Relaxed surfaces of Sr2CoN2 (I4/mmm)

Miller indices refer to the conventional cell with roughly a = 3.8 Å, c = 12.4 Å. A slab's termination, or an adsorbate's site, needn't be the most stable one. Unless it was free, the lattice is the bulk crystal's, which may come from another functional.

A (110) slab (8 Co, 16 N and 16 Sr atoms), relaxed in r2SCAN:
40
Lattice="6.879 0 0 -2.6157 9.9565 0 0 0 23.5231" pbc="T T F"
Sr 2.889 1.702 7.743
Sr -0.768 3.27 7.744
Co 2.123 4.969 7.664
Sr 5.02 6.68 7.744
Sr 1.364 8.248 7.744
Co 4.256 9.948 7.664
N 5.245 0.69 7.797
N 3.752 4.276 7.798
N 0.497 5.668 7.797
N -0.996 9.254 7.798
Sr 5.128 0.749 10.419
N 2.693 1.787 10.37
Co 1.064 2.489 10.381
N -0.569 3.183 10.369
Sr 3.878 4.227 10.419
Sr 0.381 5.727 10.419
N 4.825 6.765 10.37
Co 3.195 7.468 10.381
N 1.562 8.162 10.369
Sr -0.87 9.206 10.419
Co 0.002 0 13.142
Sr 2.817 1.74 13.104
Sr -0.68 3.24 13.105
Co 2.134 4.978 13.142
Sr 4.948 6.719 13.104
Sr 1.451 8.218 13.105
N 5.252 0.702 13.153
N 3.767 4.284 13.154
N 0.504 5.68 13.153
N -0.981 9.262 13.155
N 2.7 1.799 15.726
N -0.554 3.191 15.725
N 4.832 6.778 15.726
N 1.577 8.17 15.725
Sr 5.056 0.787 15.78
Sr 3.965 4.198 15.779
Sr 0.309 5.766 15.78
Sr -0.782 9.176 15.78
Co 1.074 2.497 15.859
Co 3.206 7.476 15.859

A (001) slab (4 Co, 8 N and 8 Sr atoms), relaxed in r2SCAN:
20
Lattice="3.8293 0 0 0 7.6586 0 0 0 25.5589" pbc="T T F"
Sr 0 0.004 7.657
Sr 0 3.834 7.657
N 1.915 1.918 7.845
N 1.915 5.747 7.845
Co 1.915 1.92 9.612
Co 1.915 5.749 9.612
N 1.915 1.916 11.387
N 1.915 5.745 11.387
Sr 0 0.003 11.539
Sr 0 3.833 11.539
Sr 1.915 1.911 14.02
Sr 1.915 5.741 14.02
N 0 3.828 14.172
N 0 7.658 14.172
Co 0 3.824 15.947
Co 0 7.653 15.947
N 0 3.826 17.714
N 0 7.655 17.714
Sr 1.915 1.91 17.901
Sr 1.915 5.74 17.901
